Relaxed point defects in GeAs4Te7 (P-3m1)

Each is one defect in a periodic cell, named by the atoms that it adds and removes. Nearby atoms may have rearranged, and its site needn't be the most stable one. Unless it was free, the lattice is the bulk crystal's, which may come from another functional.

One Te vacancy (As28Ge7Te48, charge +2), relaxed in r2SCAN+rVV10:
83
Lattice="8.1527 7.0604 0 10.1908 -3.5302 0 -4.0763 0 -23.1757" pbc="T T T"
Ge 6.131 -3.511 -23.137
Ge -0.011 0.004 -23.139
Ge 4.087 0.006 -23.15
Ge 8.172 -0.017 -23.148
Ge 2.056 3.528 -23.149
Ge 6.126 3.539 -23.149
Ge 10.208 3.548 -23.149
Te 4.061 -2.357 -21.401
Te -2.049 1.172 -21.411
Te 2.03 1.176 -21.398
Te 6.098 1.18 -21.386
Te 10.18 1.171 -21.389
Te 4.081 4.708 -21.394
Te 8.149 4.707 -21.393
As 6.131 -1.168 -19.565
As 4.091 2.345 -19.575
As 8.172 2.347 -19.566
As 12.256 2.35 -19.563
As 0.033 2.378 -19.572
As 2.053 -1.196 -19.54
As 6.143 5.868 -19.53
Te 0.002 -0.037 -17.976
Te 4.081 -0.026 -18.005
Te 8.138 -0.022 -18.018
Te 2.018 3.502 -18.011
Te 6.101 3.509 -18.005
Te 10.186 3.496 -18.005
Te 14.249 3.494 -17.996
Te 8.148 -2.278 -15.076
Te 6.081 1.202 -15.068
Te 10.172 1.172 -15.052
Te 8.156 4.748 -15.138
Te 4.111 -2.338 -15.044
Te 2.071 1.203 -15.024
Te 4.057 4.721 -15.036
As 6.066 5.964 -13.651
As 2.129 -1.159 -13.604
As 8.089 2.265 -13.629
As 6.124 -1.198 -13.441
As 10.145 -1.074 -13.433
As 4.004 2.267 -13.37
As 12.337 2.313 -13.398
Te 4.051 0.002 -11.657
Te 8.17 0.026 -11.668
Te 14.256 3.5 -11.685
Te 2.023 3.522 -11.624
Te -0.063 0 -11.521
Te 6.133 3.512 -11.522
Te 10.231 3.566 -11.486
As 6.117 1.382 -9.91
As 8.383 -2.437 -9.84
As 2.118 1.152 -9.763
As 12.038 4.528 -9.822
As 4.078 4.742 -9.764
As 10.152 1.132 -9.744
As 8.152 4.707 -9.68
Te 10.192 -1.237 -8.198
Te 8.118 2.307 -8.194
Te 12.17 2.307 -8.187
Te 4.094 2.365 -8.227
Te 10.196 5.837 -8.174
Te 6.102 5.895 -8.18
Te 0 0.041 -5.124
Te 4.11 0.018 -5.147
Te 8.116 0.018 -5.14
Te 12.224 0.04 -5.127
Te 6.118 3.57 -5.121
Te 10.187 3.568 -5.121
Te 14.265 3.607 -5.148
As 8.146 -2.338 -3.569
As 2.052 1.181 -3.581
As 6.136 1.176 -3.573
As 10.201 1.192 -3.578
As 14.284 1.211 -3.555
As 8.151 4.72 -3.572
As 12.243 4.725 -3.567
Te 6.108 -1.165 -1.708
Te 10.19 -1.169 -1.711
Te 4.066 2.377 -1.707
Te 8.153 2.369 -1.703
Te 12.218 2.354 -1.712
Te 16.293 2.355 -1.709
Te 10.184 5.896 -1.705

One Te vacancy (As28Ge7Te48, charge -2), relaxed in r2SCAN+rVV10:
83
Lattice="8.1527 7.0604 0 10.1908 -3.5302 0 -4.0763 0 -23.1757" pbc="T T T"
Ge 6.098 -3.502 -23.154
Ge 4.077 0.01 -23.172
Ge 8.162 0.017 -23.167
Ge 6.112 3.513 -23.146
Te 1.991 1.185 -21.456
Te 6.052 1.178 -21.462
Te 4.037 -2.346 -21.439
Te -2.09 1.184 -21.433
Te 10.136 1.185 -21.438
Te 4.021 4.731 -21.437
Te 8.101 4.72 -21.433
As 2.058 -1.165 -19.569
As 6.129 -1.195 -19.555
As 4.102 2.347 -19.571
As 8.194 2.349 -19.594
As 12.283 2.34 -19.552
As 0.003 2.368 -19.567
As 6.161 5.861 -19.597
Te -0.041 -0.035 -18.023
Te 4.027 0.003 -18.01
Te 8.127 0.001 -18.003
Te 2.001 3.506 -18.002
Te 6.067 3.494 -18.016
Te 10.105 3.514 -18.003
Te 14.206 3.509 -17.985
Te 12.092 4.737 -15.153
Te 8.167 -2.303 -15.145
Te 6.125 1.135 -14.987
Te 2.037 1.217 -14.986
Te 4.074 4.646 -15.026
Te 10.298 1.289 -14.896
Te 7.977 4.782 -14.893
As 6.181 -1.231 -13.806
As 2.198 -1.101 -13.494
As 10.259 -1.102 -13.391
As 12.365 2.107 -13.392
As 4.135 2.176 -13.28
As 6.031 5.697 -13.328
As 8.202 2.477 -13.137
Te 2.037 3.537 -11.674
Te 4.079 -0.056 -11.588
Te 0.005 0.014 -11.583
Te 8.111 -0.02 -11.621
Te 6.07 3.529 -11.628
Te 10.16 3.579 -11.574
As 13.142 3.937 -10.101
As 9.996 1.235 -9.91
As 2.177 1.026 -9.752
As 8.267 4.818 -9.784
As 8.423 -2.316 -9.725
As 14.269 1.717 -9.673
As 6.029 1.011 -9.474
Te 6.086 -1.315 -8.202
Te 2.016 -1.184 -8.238
Te 10.214 -1.137 -8.236
Te 8.219 2.385 -8.2
Te 12.113 2.445 -8.242
Te 4.065 2.189 -8.114
Te 6.19 5.951 -8.116
Te 4.048 0.012 -5.173
Te -0.043 0.07 -5.162
Te 8.094 0.052 -5.184
Te 12.17 0.065 -5.185
Te 6.066 3.577 -5.176
Te 14.232 3.592 -5.158
Te 10.148 3.605 -5.132
As 8.153 -2.333 -3.592
As 2.026 1.147 -3.595
As 6.109 1.196 -3.624
As 10.187 1.185 -3.611
As 14.257 1.236 -3.637
As 8.141 4.745 -3.576
As 12.194 4.757 -3.568
Te 10.144 -1.155 -1.758
Te 10.133 5.908 -1.767
Te 6.061 -1.157 -1.726
Te 4.032 2.38 -1.727
Te 8.096 2.386 -1.75
Te 12.181 2.366 -1.732
Te 16.242 2.384 -1.747
Ge 4.094 0.045 -0.012
Ge 6.105 3.521 -0.016
Ge 14.257 3.549 -0.018

One Te vacancy (As28Ge7Te48, charge -1, atomic moments summing to 0.5 μB), relaxed in r2SCAN+rVV10:
83
Lattice="8.1527 7.0604 0 10.1908 -3.5302 0 -4.0763 0 -23.1757" pbc="T T T"
Ge 6.122 -3.485 -23.155
Ge 4.126 0.016 -23.159
Ge 8.207 0.021 -23.172
Ge 6.156 3.493 -23.147
Te 1.954 1.191 -21.458
Te 6.025 1.185 -21.453
Te 4.009 -2.338 -21.444
Te -2.129 1.192 -21.43
Te 10.118 1.196 -21.433
Te 3.995 4.735 -21.442
Te 8.079 4.719 -21.438
As 4.143 2.347 -19.561
As 8.237 2.337 -19.59
As 12.343 2.338 -19.575
As 0.062 2.377 -19.577
As 6.218 5.857 -19.62
As 2.088 -1.166 -19.546
As 6.185 -1.209 -19.523
Te -0.054 -0.026 -18.031
Te 4.003 0.014 -17.997
Te 8.112 0.002 -17.99
Te 1.982 3.518 -18.011
Te 6.051 3.499 -18.022
Te 10.087 3.518 -17.999
Te 14.206 3.506 -17.98
Te 8.128 -2.301 -15.165
Te 12.068 4.741 -15.194
Te 2.002 1.218 -14.978
Te 6.102 1.174 -15.009
Te 4.079 4.606 -15.036
Te 10.272 1.279 -14.868
Te 8.007 4.746 -14.929
As 6.107 -1.226 -13.869
As 2.13 -1.124 -13.517
As 10.26 -1.115 -13.357
As 12.364 2.083 -13.424
As 6.063 5.718 -13.389
As 4.156 2.168 -13.287
As 8.179 2.459 -13.124
Te 12.202 -0.003 -11.66
Te 4.087 -0.087 -11.598
Te -0.008 -0.003 -11.577
Te 8.106 -0.019 -11.58
Te 6.037 3.542 -11.624
Te 10.136 3.584 -11.565
As 13.14 4.021 -9.962
As 10.028 1.181 -9.884
As 2.224 1.01 -9.756
As 8.291 4.751 -9.788
As 8.464 -2.37 -9.717
As 6.043 1.032 -9.547
As 14.255 1.709 -9.543
Te 6.075 -1.32 -8.185
Te 10.248 -1.146 -8.24
Te 8.146 2.34 -8.195
Te 10.132 5.872 -8.204
Te 4.066 2.215 -8.145
Te 12.077 2.458 -8.148
Te 6.159 5.95 -8.055
Te 3.999 0.016 -5.161
Te -0.051 0.083 -5.163
Te 8.068 0.054 -5.197
Te 12.157 0.073 -5.216
Te 6.039 3.586 -5.202
Te 10.122 3.612 -5.153
Te 14.218 3.597 -5.162
As 10.258 1.214 -3.659
As 14.311 1.234 -3.673
As 8.203 -2.318 -3.591
As 2.065 1.135 -3.567
As 6.148 1.213 -3.644
As 8.204 4.758 -3.589
As 12.268 4.763 -3.574
Te 8.062 2.396 -1.763
Te 16.212 2.388 -1.764
Te 10.094 5.911 -1.781
Te 6.029 -1.143 -1.737
Te 10.113 -1.134 -1.749
Te 4.004 2.384 -1.729
Te 12.144 2.368 -1.743
Ge 4.12 0.051 -0.001
Ge 6.15 3.529 -0.03
Ge 14.315 3.558 -0.037

One As vacancy (As27Ge7Te49, charge -3), relaxed in r2SCAN+rVV10:
83
Lattice="8.1527 7.0604 0 10.1908 -3.5302 0 -4.0763 0 -23.1757" pbc="T T T"
Ge 14.255 3.522 -23.153
Ge -0.118 0.021 -23.084
Ge 4.099 0.016 -23.14
Ge 8.167 0.004 -23.147
Ge 6.157 3.434 -23.05
Ge 10.256 3.639 -23.059
Te 6.131 1.137 -21.454
Te 2.061 1.17 -21.453
Te 10.177 1.176 -21.463
Te 4.075 4.711 -21.458
Te 8.142 4.709 -21.491
Te 4.087 -2.339 -21.447
Te -2.061 1.171 -21.446
As -0.082 2.418 -19.554
As 2.08 -1.106 -19.524
As 4.021 2.24 -19.539
As 8.205 2.289 -19.474
As 12.343 2.356 -19.493
As 6.042 5.872 -19.499
Te 4.052 -0.043 -18.077
Te 8.138 -0.014 -18.09
Te 2.042 3.467 -18.058
Te -0.063 0.001 -18.038
Te 6.121 3.457 -18.019
Te 10.231 3.542 -18.007
Te 14.27 3.475 -18.022
Te 4.092 -2.328 -14.988
Te 8.147 -2.326 -14.988
Te 2.026 1.195 -14.993
Te 6.124 1.192 -14.994
Te 10.217 1.201 -15
Te 4.082 4.699 -14.982
Te 8.159 4.731 -14.989
As 2.02 -1.187 -13.405
As 6.107 -1.187 -13.391
As 10.208 -1.197 -13.42
As 8.146 2.348 -13.412
As 12.192 2.34 -13.425
As 4.074 2.364 -13.415
As 6.093 5.883 -13.413
Te -0.004 0 -11.608
Te 4.072 -0.007 -11.588
Te 8.148 0.005 -11.592
Te 2.039 3.524 -11.593
Te 6.114 3.516 -11.608
Te 10.187 3.531 -11.614
Te 14.272 3.534 -11.598
As 8.136 -2.351 -9.782
As 2.049 1.191 -9.775
As 6.142 1.171 -9.797
As 10.201 1.176 -9.76
As 4.077 4.7 -9.761
As 8.166 4.714 -9.763
As 12.239 4.729 -9.783
Te 6.099 -1.207 -8.19
Te 10.178 -1.19 -8.196
Te 4.064 2.333 -8.196
Te 8.143 2.33 -8.195
Te 12.223 2.331 -8.195
Te 10.179 5.85 -8.187
Te 6.109 5.863 -8.196
Te 0.024 0.043 -5.175
Te 4.081 0.03 -5.175
Te 8.148 0.031 -5.181
Te 12.248 0.046 -5.179
Te 10.197 3.541 -5.166
Te 6.126 3.583 -5.184
Te 14.275 3.551 -5.157
As 8.1 -2.284 -3.575
As 2.011 1.113 -3.567
As 6.141 1.174 -3.581
As 10.256 1.209 -3.587
As 14.239 1.159 -3.57
As 8.107 4.726 -3.59
As 12.227 4.712 -3.588
Te 6.124 -1.171 -1.81
Te 10.185 -1.181 -1.775
Te 12.212 2.347 -1.803
Te 4.095 2.364 -1.774
Te 8.148 2.363 -1.791
Te 16.308 2.365 -1.776
Te 10.196 5.904 -1.79
Ge 6.111 3.547 -0.038

One Ge vacancy (As28Ge6Te49, charge -2), relaxed in r2SCAN+rVV10:
83
Lattice="8.1527 7.0604 0 10.1908 -3.5302 0 -4.0763 0 -23.1757" pbc="T T T"
Ge 8.137 -0.003 -23.158
Ge 6.139 3.551 -23.172
Te 2.029 1.17 -21.46
Te 6.118 1.17 -21.454
Te 10.192 1.172 -21.453
Te 4.101 -2.362 -21.431
Te -2.073 1.147 -21.444
Te 4.069 4.745 -21.427
Te 8.145 4.7 -21.438
As 2.203 -1.268 -19.673
As -0.155 2.222 -19.667
As 4.032 2.54 -19.713
As 6.063 -1.161 -19.557
As 8.151 2.346 -19.622
As 6.169 5.874 -19.559
As 12.249 2.309 -19.538
Te 6.109 3.49 -18.052
Te 4.072 -0.06 -18.036
Te -0.028 -0.025 -18.025
Te 8.134 -0.028 -18.046
Te 2.046 3.504 -18.049
Te 10.176 3.488 -18.043
Te 14.255 3.51 -18.022
Te 8.148 -2.336 -15
Te 2.046 1.198 -15.003
Te 6.121 1.193 -14.999
Te 10.205 1.196 -14.997
Te 4.088 4.738 -14.985
Te 8.154 4.733 -14.997
Te 12.235 4.714 -14.988
As 2.029 -1.186 -13.417
As 6.114 -1.19 -13.421
As 10.18 -1.184 -13.422
As 4.069 2.351 -13.411
As 8.152 2.353 -13.43
As 12.218 2.36 -13.386
As 6.079 5.869 -13.406
Te 0.005 0.002 -11.582
Te 4.078 0.001 -11.587
Te 8.155 0 -11.59
Te 2.038 3.53 -11.588
Te 6.112 3.529 -11.585
Te 10.19 3.529 -11.588
Te 14.262 3.527 -11.593
As 8.188 -2.338 -9.769
As 2.049 1.171 -9.79
As 10.199 1.179 -9.762
As 4.089 4.713 -9.754
As 8.155 4.721 -9.753
As 12.239 4.715 -9.758
As 6.116 1.176 -9.746
Te 2.034 -1.185 -8.188
Te 6.113 -1.204 -8.177
Te 10.18 -1.209 -8.19
Te 4.062 2.332 -8.179
Te 8.146 2.335 -8.177
Te 12.221 2.332 -8.173
Te 6.12 5.865 -8.176
Te 0.011 0.023 -5.157
Te 14.293 3.556 -5.156
Te 4.088 0.043 -5.138
Te 8.157 0.039 -5.132
Te 12.219 0.026 -5.131
Te 6.132 3.556 -5.138
Te 10.195 3.59 -5.147
As 8.103 -2.34 -3.629
As 2.017 1.224 -3.632
As 6.114 1.189 -3.562
As 8.204 4.688 -3.626
As 10.234 0.99 -3.465
As 14.415 1.308 -3.515
As 12.062 4.804 -3.509
Te 10.197 -1.217 -1.756
Te 6.12 -1.17 -1.742
Te 4.074 2.354 -1.728
Te 8.148 2.36 -1.727
Te 12.239 2.358 -1.721
Te 16.34 2.385 -1.736
Te 10.166 5.891 -1.749
Ge 4.044 0.042 -0.005
Ge 8.122 -0.02 -0.001
Ge 6.131 3.539 -0.024
Ge 14.304 3.49 -0.005

One interstitial Te atom (As28Ge7Te50, charge -2), relaxed in r2SCAN+rVV10:
85
Lattice="8.1527 7.0604 0 10.1908 -3.5302 0 -4.0763 0 -23.1757" pbc="T T T"
Te 4.115 -2.34 -21.558
Te -2.001 1.237 -21.573
Te 6.113 1.208 -21.576
Te 10.242 1.168 -21.562
Te 8.206 4.731 -21.578
Te 2.055 1.199 -21.532
Te 4.109 4.744 -21.549
As 6.224 5.978 -19.856
As 8.341 2.365 -19.814
As 2.122 -1.087 -19.705
As 6.18 -1.125 -19.675
As 4.202 2.412 -19.722
As 12.332 2.394 -19.732
As 0.108 2.426 -19.634
Te 6.243 3.588 -18.306
Te 0.052 -0.02 -18.159
Te 10.188 3.492 -18.182
Te 14.32 3.573 -18.19
Te 4.115 -0.004 -18.116
Te 8.165 -0.003 -18.103
Te 2.074 3.528 -18.105
Te 4.82 3.248 -15.546
Te 11.371 4.649 -15.077
Te 8.678 -2.303 -14.953
As 5.835 -1.904 -14.857
Te 14.194 2.386 -14.923
Te 5.986 0.747 -14.67
Te 1.963 1.189 -14.674
Te 10.18 1.161 -14.722
Te 7.951 4.718 -14.634
As 6.174 6.268 -13.254
As 1.754 -1.208 -13.168
As 4.039 2.086 -13.209
As 10.261 -1.046 -13.137
As 11.91 2.432 -13.136
As 8.028 2.395 -12.874
Te 12.265 0.142 -11.36
Te 10.021 3.538 -11.366
Te 8.068 -0.019 -11.323
Te 6.063 3.587 -11.346
Te 14.148 3.716 -11.258
Te 3.998 -0.088 -11.242
Te -0.079 0.107 -11.22
As 9.981 1.029 -9.593
As 5.985 1.338 -9.574
As 14.08 1.493 -9.646
As 2.182 1.083 -9.548
As 7.992 4.784 -9.499
As 8.1 -2.331 -9.438
As 12.283 4.791 -9.366
Te 4.038 2.391 -7.985
Te 8.046 2.373 -7.983
Te 6.045 -1.122 -7.863
Te 10.116 -1.146 -7.939
Te 12.185 2.355 -7.916
Te 6.063 5.923 -7.914
Te 10.092 5.891 -7.895
Te 8.162 0.07 -5.25
Te 14.303 3.606 -5.252
Te 0.022 0.098 -5.229
Te 4.08 0.078 -5.246
Te 12.275 0.064 -5.243
Te 6.152 3.592 -5.227
Te 10.235 3.592 -5.248
As 8.166 -2.271 -3.715
As 2.071 1.25 -3.688
As 6.173 1.238 -3.707
As 10.299 1.243 -3.692
As 14.353 1.256 -3.676
As 8.226 4.771 -3.654
As 12.259 4.813 -3.663
Te 6.13 -1.155 -1.822
Te 10.204 -1.132 -1.814
Te 4.101 2.411 -1.815
Te 8.174 2.389 -1.837
Te 12.242 2.395 -1.837
Te 16.342 2.389 -1.826
Te 10.216 5.909 -1.832
Ge 12.273 0.055 -0.156
Ge 6.19 3.564 -0.165
Ge 10.272 -3.444 -0.077
Ge 4.15 0.075 -0.116
Ge 8.224 0.052 -0.065
Ge 10.251 3.569 -0.114
Ge 14.348 3.582 -0.119

One interstitial As atom (As29Ge7Te49, charge +5), loosely relaxed in r2SCAN+rVV10:
85
Lattice="8.1527 7.0604 0 10.1908 -3.5302 0 -4.0763 0 -23.1757" pbc="T T T"
Ge 6.191 3.396 -23.128
Te -2.035 1.21 -21.578
Te 4.026 4.667 -21.576
Te 4.112 -2.382 -21.467
Te 8.229 4.655 -21.455
Te 6.05 1.133 -21.447
Te 1.99 1.178 -21.339
Te 10.086 1.171 -21.327
As 14.515 3.379 -20.18
As 4.059 2.437 -19.66
As 2.215 -1.119 -19.617
As 0.069 2.21 -19.603
As 11.778 2.191 -19.491
As 6.589 5.639 -19.504
As 8.081 2.17 -19.447
As 6.004 -1.124 -18.847
Te 1.937 3.468 -18.023
Te 10.025 3.462 -17.967
Te 0.067 -0.066 -17.946
Te 3.942 0.197 -17.859
Te 6.074 3.55 -17.947
Te 8.114 0.022 -17.752
Te 13.779 3.766 -17.222
Te 4.182 -2.286 -15.041
Te 8.207 -2.261 -14.967
Te 8.102 4.791 -14.984
Te 10.226 1.243 -14.917
Te 2.002 1.278 -14.924
Te 6.131 1.266 -14.921
Te 4.059 4.688 -14.932
As 6.211 -1.13 -13.459
As 6.08 5.923 -13.461
As 10.195 -1.085 -13.367
As 1.736 -1.003 -13.389
As 4.108 2.304 -13.265
As 8.207 2.262 -13.321
As 12.36 2.287 -13.29
Te -0.019 0.035 -11.649
Te 8.158 0.044 -11.594
Te 12.24 0.059 -11.565
Te 14.297 3.572 -11.551
Te 4.082 0.034 -11.537
Te 6.106 3.566 -11.541
Te 10.203 3.569 -11.479
As 6.072 1.25 -9.848
As 4.152 4.765 -9.825
As 2.125 1.146 -9.718
As 10.209 1.268 -9.742
As 12.264 4.647 -9.707
As 8.277 4.669 -9.75
As 8.116 -2.328 -9.424
Te 2.058 -1.182 -8.164
Te 12.235 2.347 -8.166
Te 4.068 2.372 -8.216
Te 8.155 2.392 -8.197
Te 10.199 -1.155 -8.09
Te 6.09 -1.127 -8.105
Te 6.082 5.877 -8.11
Te -0.011 0.016 -5.328
Te 8.172 0.04 -5.261
Te 12.238 -0.006 -5.273
Te 14.266 3.541 -5.312
Te 10.234 3.556 -5.34
Te 4.118 0.043 -5.247
Te 6.091 3.538 -5.243
As 8.084 -2.389 -3.856
As 8.2 4.684 -3.878
As 10.243 1.188 -3.835
As 12.347 4.721 -3.801
As 2.092 1.049 -3.739
As 14.217 1.035 -3.675
As 6.201 1.145 -3.65
Te 4.029 2.336 -1.858
Te 10.2 5.875 -1.856
Te 6.113 -1.208 -1.84
Te 10.178 -1.123 -1.818
Te 8.134 2.35 -1.78
Te 16.278 2.326 -1.814
Te 12.255 2.367 -1.779
Ge 0.048 -0.019 -0.411
Ge 12.153 0 -0.251
Ge 6.095 3.483 -0.271
Ge 4.029 -0.131 -0.063
Ge 8.228 -0.038 -0.119
Ge 14.394 3.471 -0.093

One interstitial As atom (As29Ge7Te49, charge +3), relaxed in r2SCAN+rVV10:
85
Lattice="8.1527 7.0604 0 10.1908 -3.5302 0 -4.0763 0 -23.1757" pbc="T T T"
Ge 0.073 -0.013 -23.159
Te 4.074 -2.37 -21.484
Te -2.068 1.149 -21.529
Te 2.034 1.167 -21.53
Te 6.102 1.162 -21.461
Te 10.171 1.184 -21.478
Te 4.048 4.706 -21.471
Te 8.131 4.701 -21.529
As 0.165 2.387 -19.888
As 8.25 2.34 -19.679
As 12.249 2.462 -19.731
As 5.883 5.8 -19.674
As 2.278 -1.228 -19.612
As 6.253 -1.128 -19.635
As 4.24 2.267 -19.629
Te -0.01 -0.128 -18.145
Te 8.12 0.025 -18.099
Te 1.983 3.44 -18.129
Te 6.073 3.494 -18.078
Te 10.215 3.522 -18.088
Te 14.22 3.489 -18.078
Te 4.12 -0.058 -18.037
As 0.171 1.933 -16.512
Te 6.063 1.243 -14.903
Te 10.139 1.248 -14.909
Te 4.045 4.746 -14.939
Te 8.09 4.692 -14.908
Te 12.15 4.74 -14.903
Te 8.121 -2.319 -14.837
Te 1.995 1.153 -14.791
As 12.126 2.342 -13.402
As 6.119 5.874 -13.352
As 1.925 -1.365 -13.258
As 5.919 -1.024 -13.291
As 8.145 2.351 -13.331
As 4.224 2.561 -13.251
As 10.111 -1.284 -13.065
Te -0.081 -0.037 -11.489
Te 4.011 0.014 -11.519
Te 8.082 0.001 -11.484
Te 12.179 0.023 -11.455
Te 10.125 3.509 -11.527
Te 6.067 3.56 -11.547
Te 14.218 3.547 -11.442
As 8.065 -2.368 -9.765
As 12.245 4.741 -9.735
As 4.027 4.788 -9.724
As 10.192 1.116 -9.611
As 6.03 1.156 -9.631
As 1.995 1.255 -9.61
As 8.175 4.685 -9.452
Te 6.037 -1.198 -8.124
Te 10.145 -1.194 -8.087
Te 4.013 2.333 -8.082
Te 12.196 2.357 -8.126
Te 6.054 5.886 -8.097
Te 8.078 2.282 -8.013
Te 10.125 5.877 -8.046
Te 4.064 -0.001 -5.258
Te -0.027 0.034 -5.209
Te 8.16 0.036 -5.223
Te 12.271 0.048 -5.239
Te 6.121 3.585 -5.198
Te 10.216 3.555 -5.198
Te 14.291 3.558 -5.192
As 2.107 1.171 -3.801
As 10.331 1.201 -3.718
As 6.272 1.267 -3.718
As 12.31 4.721 -3.71
As 8.177 -2.368 -3.624
As 14.373 1.192 -3.571
As 8.23 4.779 -3.623
Te 6.107 -1.174 -1.775
Te 10.192 -1.182 -1.794
Te 8.129 2.339 -1.838
Te 12.205 2.35 -1.804
Te 4.054 2.368 -1.798
Te 16.296 2.354 -1.825
Te 10.185 5.887 -1.798
Ge 8.254 -0.004 -0.209
Ge 6.128 3.429 -0.187
Ge 0.129 0 -0.078
Ge 12.282 -0.02 -0.123
Ge 14.291 3.621 -0.063
Ge 10.312 3.587 -0.047

One interstitial Ge atom (As28Ge8Te49, charge +4), loosely relaxed in r2SCAN+rVV10:
85
Lattice="8.1527 7.0604 0 10.1908 -3.5302 0 -4.0763 0 -23.1757" pbc="T T T"
Te 4.113 -2.39 -21.486
Te 6.093 1.128 -21.469
Te 10.145 1.117 -21.468
Te -2.056 1.164 -21.528
Te 2.008 1.156 -21.5
Te 4.069 4.682 -21.493
Te 8.119 4.755 -21.505
As 2.369 -1.284 -19.784
As 6.174 -1.101 -19.761
As 0.107 2.235 -19.76
As 8.076 2.634 -19.849
As 11.935 2.111 -19.744
As 5.979 5.833 -19.735
As 4.09 2.324 -19.621
Te 10.136 3.481 -18.157
Te 0.013 -0.089 -18.088
Te 4.116 -0.068 -18.108
Te 8.116 0.022 -18.079
Te 1.972 3.43 -18.1
Te 6.087 3.525 -18.138
Te 14.209 3.455 -18.088
Ge 8.134 -2.386 -17.102
Te 4.035 -2.279 -14.892
Te 2.064 1.24 -14.906
Te 6.088 1.199 -14.87
Te 10.259 1.23 -14.89
Te 4.099 4.713 -14.886
Te 8.129 4.693 -14.878
Te 8.152 -2.285 -14.576
As 1.999 -1.148 -13.368
As 10.47 -1.011 -13.261
As 8.127 2.329 -13.299
As 12.267 2.348 -13.325
As 4.1 2.399 -13.326
As 5.836 -1.041 -13.204
As 6.137 5.675 -13.2
Te 4.02 0.034 -11.485
Te 12.263 0.051 -11.513
Te 6.11 3.507 -11.516
Te 10.194 3.542 -11.475
Te 0.006 0.01 -11.434
Te 8.136 0.018 -11.428
Te 14.26 3.531 -11.411
As 8.174 -2.367 -9.722
As 10.137 1.23 -9.71
As 12.28 4.698 -9.721
As 8.238 4.794 -9.746
As 6.189 1.093 -9.558
As 1.973 1.22 -9.481
As 4.141 4.793 -9.518
Te 2 -1.183 -8.081
Te 6.12 -1.21 -8.08
Te 10.154 -1.183 -8.053
Te 8.171 2.326 -8.08
Te 12.222 2.388 -8.084
Te 6.134 5.87 -8.056
Te 4.058 2.344 -7.986
Te 4.063 0.011 -5.257
Te 14.277 3.562 -5.266
Te -0.009 0.01 -5.233
Te 8.141 0.025 -5.229
Te 12.217 0.044 -5.222
Te 6.135 3.566 -5.227
Te 10.208 3.553 -5.224
As 2.069 1.194 -3.775
As 8.116 -2.381 -3.72
As 6.144 1.233 -3.721
As 10.171 1.163 -3.667
As 14.276 1.197 -3.667
As 8.193 4.706 -3.693
As 12.267 4.67 -3.709
Te 6.1 -1.188 -1.772
Te 10.181 -1.195 -1.793
Te 8.115 2.336 -1.796
Te 12.233 2.35 -1.811
Te 4.063 2.372 -1.809
Te 16.306 2.357 -1.784
Te 10.206 5.846 -1.766
Ge 12.121 -0.091 -0.163
Ge 4.098 0.078 -0.164
Ge 14.274 3.528 -0.163
Ge 8.177 -0.037 -0.138
Ge 6.093 3.509 -0.117
Ge 10.198 3.553 -0.099
Ge 8.253 6.968 -0.137

One interstitial Ge atom (As28Ge8Te49, charge +2), relaxed in r2SCAN+rVV10:
85
Lattice="8.1527 7.0604 0 10.1908 -3.5302 0 -4.0763 0 -23.1757" pbc="T T T"
Te -2.049 1.158 -21.569
Te 2.049 1.169 -21.56
Te 10.19 1.185 -21.559
Te 4.081 -2.361 -21.499
Te 6.114 1.164 -21.514
Te 4.076 4.706 -21.534
Te 8.158 4.703 -21.541
As 0.038 2.378 -19.894
As 2.118 -1.204 -19.682
As 6.106 -1.235 -19.7
As 4.194 2.26 -19.72
As 8.193 2.418 -19.741
As 12.201 2.406 -19.734
As 6.012 5.847 -19.708
Te -0.016 -0.043 -18.158
Te 8.148 -0.021 -18.174
Te 2.017 3.488 -18.188
Te 4.102 -0.054 -18.115
Te 6.117 3.491 -18.146
Te 10.197 3.523 -18.135
Te 14.241 3.475 -18.124
Ge 0.02 2.297 -16.496
Te 6.098 1.217 -14.853
Te 4.089 4.741 -14.852
Te 8.163 -2.325 -14.781
Te 2.042 1.18 -14.8
Te 10.196 1.21 -14.826
Te 8.142 4.701 -14.846
Te 12.223 4.732 -14.836
As 8.08 2.36 -13.269
As 12.278 2.355 -13.264
As 1.994 -1.272 -13.232
As 6.003 -1.105 -13.248
As 4.096 2.416 -13.249
As 6.127 5.809 -13.227
As 10.144 -1.205 -13.061
Te 4.073 0.009 -11.465
Te 6.102 3.531 -11.493
Te -0.01 -0.015 -11.425
Te 8.135 0.008 -11.424
Te 12.236 0.016 -11.419
Te 10.179 3.527 -11.444
Te 14.262 3.525 -11.44
As 12.223 4.706 -9.677
As 8.159 -2.344 -9.639
As 2.029 1.207 -9.607
As 10.179 1.158 -9.64
As 8.187 4.698 -9.568
As 4.064 4.765 -9.608
As 6.076 1.149 -9.544
Te 6.084 -1.194 -8.054
Te 10.18 -1.207 -8.06
Te 12.216 2.347 -8.071
Te 10.174 5.86 -8.062
Te 4.051 2.343 -8.023
Te 8.144 2.309 -8.019
Te 6.121 5.888 -8.041
Te 0.009 0.026 -5.227
Te 4.081 0.023 -5.247
Te 8.163 0.024 -5.244
Te 12.233 0.03 -5.238
Te 6.121 3.568 -5.246
Te 10.205 3.553 -5.23
Te 14.279 3.565 -5.233
As 2.037 1.178 -3.715
As 6.141 1.201 -3.739
As 10.174 1.169 -3.692
As 14.263 1.183 -3.668
As 8.158 4.738 -3.692
As 12.246 4.692 -3.71
As 8.142 -2.376 -3.645
Te 6.125 -1.166 -1.833
Te 10.193 -1.179 -1.84
Te 8.154 2.349 -1.831
Te 4.078 2.368 -1.824
Te 12.235 2.354 -1.829
Te 16.303 2.352 -1.842
Te 10.192 5.879 -1.814
Ge 8.181 0.013 -0.171
Ge 12.248 -0.033 -0.15
Ge 14.232 3.567 -0.156
Ge 4.085 0.01 -0.094
Ge 6.111 3.496 -0.123
Ge 10.198 3.538 -0.088
Ge 8.182 7.02 -0.132
